Relaxed structures from a DFT study of the aqueous cleavage of the Si-N bond of Si(NH2)2(OH)-NHSiH3 (a cluster model of silicon nitride) by water; 3 further explicit waters

They can include metastable forms and fragments. Learned potentials proposed many of the starting structures.

The reactants' complex (17 H, 3 N, 5 O and 2 Si atoms, singlet), relaxed in B3LYP-D4 in a continuum of water:
27
pbc="F F F"
N 0.143 1.12 2.03
Si 0.276 0.868 0.181
N 0.982 2.301 -0.456
O 1.121 -0.45 0.006
N -1.354 0.783 -0.339
Si -2.306 -0.602 -0.761
O 1.557 1.509 -3.216
O 1.836 -1.192 -2.43
O -1.076 -1.274 3.017
O 0.427 -2.669 1.223
H -0.408 1.949 2.283
H 1.06 1.229 2.481
H -0.091 -3.193 0.594
H 0.397 3.134 -0.526
H 1.59 -0.938 -1.489
H 1.905 2.57 -0.113
H -2.912 -1.28 0.417
H -3.411 -0.155 -1.645
H -1.467 -1.598 -1.469
H 1.696 0.548 -3.061
H 1.36 1.853 -2.313
H -0.322 0.294 2.475
H 2.764 -1.463 -2.384
H -1.999 -1.29 2.723
H -0.599 -1.876 2.389
H -1.872 1.664 -0.333
H 0.704 -1.843 0.717

The products' complex (17 H, 3 N, 5 O and 2 Si atoms, singlet), relaxed in B3LYP-D4 in a continuum of water:
27
pbc="F F F"
N 0.395 -1.13 1.568
Si -0.161 0.755 1.166
N -0.865 2.627 0.938
O -0.389 0.873 2.828
N -0.882 -1.599 -1.735
Si -1.312 -3.268 -1.508
O -1.484 0.227 0.305
O 1.228 1.089 0.45
O 1.932 3.354 -0.63
O 2.009 -0.612 -1.393
H 0.739 -1.622 0.74
H 1.165 -1.136 2.243
H -1.822 2.758 1.28
H -0.283 3.337 1.393
H -0.693 1.717 3.187
H -0.879 2.862 -0.058
H -2.788 -3.353 -1.388
H -0.886 -4.181 -2.606
H -0.672 -3.729 -0.252
H -1.323 -0.488 -0.368
H 1.728 0.063 -0.695
H -0.355 -1.701 1.969
H -1.323 -1.13 -2.529
H 2.883 3.271 -0.788
H 1.66 2.476 -0.202
H 0.124 -1.376 -1.746
H 2.254 -0.085 -2.168

An intermediate (17 H, 3 N, 5 O and 2 Si atoms, singlet), relaxed in B3LYP-D4 in a continuum of water:
27
pbc="F F F"
N -0.643 -1.069 2.041
Si -0.698 0.013 0.339
N -0.942 1.086 -1.338
O -2.355 -0.253 0.217
N -0.16 1.414 1.223
Si 0.36 2.992 0.756
O 1.655 -2.973 0.68
O 0.332 -0.977 -0.396
O 2.434 0.152 -1.57
O -0.38 -2.118 -2.669
H -0.925 -2.038 1.864
H -1.234 -0.724 2.804
H -1.321 0.448 -2.045
H -0.069 1.443 -1.738
H -2.785 -0.789 0.897
H -1.601 1.868 -1.279
H 1.435 2.944 -0.276
H -0.738 3.809 0.171
H 0.878 3.681 1.962
H 2.376 -3.156 0.061
H 1.151 -2.203 0.268
H 0.313 -1.12 2.407
H -0.03 1.265 2.223
H 2.452 1.068 -1.257
H 1.639 -0.256 -1.114
H -0.13 -1.696 -1.792
H -1.013 -2.813 -2.437

An intermediate (17 H, 3 N, 5 O and 2 Si atoms, singlet), relaxed in B3LYP-D4 in a continuum of water:
27
pbc="F F F"
N 0.354 0.926 2.625
Si 0.349 0.435 0.711
N 0.796 2.05 0.277
O 1.429 -0.745 0.867
N -1.346 0.03 0.768
Si -2.302 -0.843 -0.367
O 0.194 0.036 -1.297
O 2.482 -1.401 -1.377
O -0.407 1.999 -3.021
O 0.486 -3.13 1.442
H 1.294 1.198 2.928
H 0.091 0.122 3.204
H -0.201 -3.3 0.782
H 1.149 2.258 -0.652
H 2.148 -1.218 -0.425
H 1.214 2.674 0.963
H -3.594 -1.142 0.313
H -2.633 -0.093 -1.608
H -1.708 -2.143 -0.78
H 0.988 -0.463 -1.614
H -0.018 0.758 -1.949
H -0.274 1.695 2.88
H 2.332 -2.346 -1.529
H -0.579 2.815 -2.524
H -1.24 1.817 -3.485
H -1.829 0.215 1.646
H 0.825 -2.204 1.222

An intermediate (17 H, 3 N, 5 O and 2 Si atoms, singlet), relaxed in B3LYP-D4 in a continuum of water:
27
pbc="F F F"
N -1.578 0.273 -0.022
Si 0.202 -0.505 0.572
N 0.152 -1.479 -0.892
O 1.741 -1.113 1.103
N -0.542 -0.963 2.075
Si 0.193 -1.82 3.379
O -0.259 3.383 -0.718
O 1.136 0.084 -2.98
O -1.155 1.679 -2.758
O 0.74 1.1 0.373
H -2.335 -0.416 -0.031
H -1.882 1.032 0.595
H 0.711 -2.331 -0.863
H -0.751 -1.701 -1.309
H 2.431 -1.168 0.429
H -1.522 -0.735 2.226
H -0.867 -2.017 4.407
H 0.701 -3.166 3.006
H 1.309 -1.09 4.036
H 0.495 3.945 -0.952
H -0.851 2.385 -2.145
H 0.837 -0.52 -2.238
H 1.169 -0.48 -3.767
H -0.347 1.143 -2.925
H -1.526 0.675 -0.97
H 1.66 1.215 0.65
H 0.138 2.588 -0.28

An intermediate (17 H, 3 N, 5 O and 2 Si atoms, singlet), relaxed in B3LYP-D4 in a continuum of water:
27
pbc="F F F"
N -1.712 2.068 -1.683
Si -0.801 0.54 -0.825
N -2.035 -0.5 -1.423
O -0.986 1.348 0.611
N 0.077 -1.023 0.042
Si -0.875 -2.026 1.19
O 2.397 -0.234 1.36
O 0.539 0.915 -1.726
O 0.527 0.772 2.784
O 3.047 0.101 -1.106
H -1.205 2.936 -1.49
H -1.765 1.98 -2.703
H -1.932 -1.508 -1.494
H -2.77 -0.175 -2.044
H 0.814 1.603 3.191
H 0.42 -1.63 -0.714
H -1.589 -3.051 0.398
H -1.824 -1.168 1.922
H 0.07 -2.674 2.126
H 0.967 -0.715 0.536
H 2.873 -0.065 -0.109
H -2.668 2.207 -1.344
H 1.433 0.543 -1.511
H 1.348 0.4 2.292
H -0.452 1.114 1.413
H 2.821 -0.994 1.782
H 3.281 -0.764 -1.474

An intermediate (17 H, 3 N, 5 O and 2 Si atoms, singlet), relaxed in B3LYP-D4 in a continuum of water:
27
pbc="F F F"
N -0.986 -0.179 -2.498
Si -0.173 -0.102 -0.978
N 1.406 -1.023 -1.824
O -0.278 -1.195 0.193
N -1.762 0.986 -0.255
Si -1.374 1.9 1.239
O 3.132 0.622 0.588
O 0.756 1.268 -0.697
O -2.23 -1.384 1.894
O 1.774 -1.425 1.745
H 2.175 -1.117 -1.155
H -0.666 -0.782 -3.251
H 1.786 -0.535 -2.641
H 1.17 -1.974 -2.123
H 0.944 -1.347 1.153
H -2.091 1.636 -0.977
H -2.625 2.052 2.02
H -0.374 1.18 2.045
H -0.891 3.235 0.832
H 3.391 1.284 1.246
H 1.471 -1.217 2.641
H -1.973 0.036 -2.604
H 2.71 -0.114 1.108
H 1.639 1.113 -0.291
H -1.482 -1.322 1.21
H -2.537 0.335 -0.092
H -2.909 -1.93 1.472
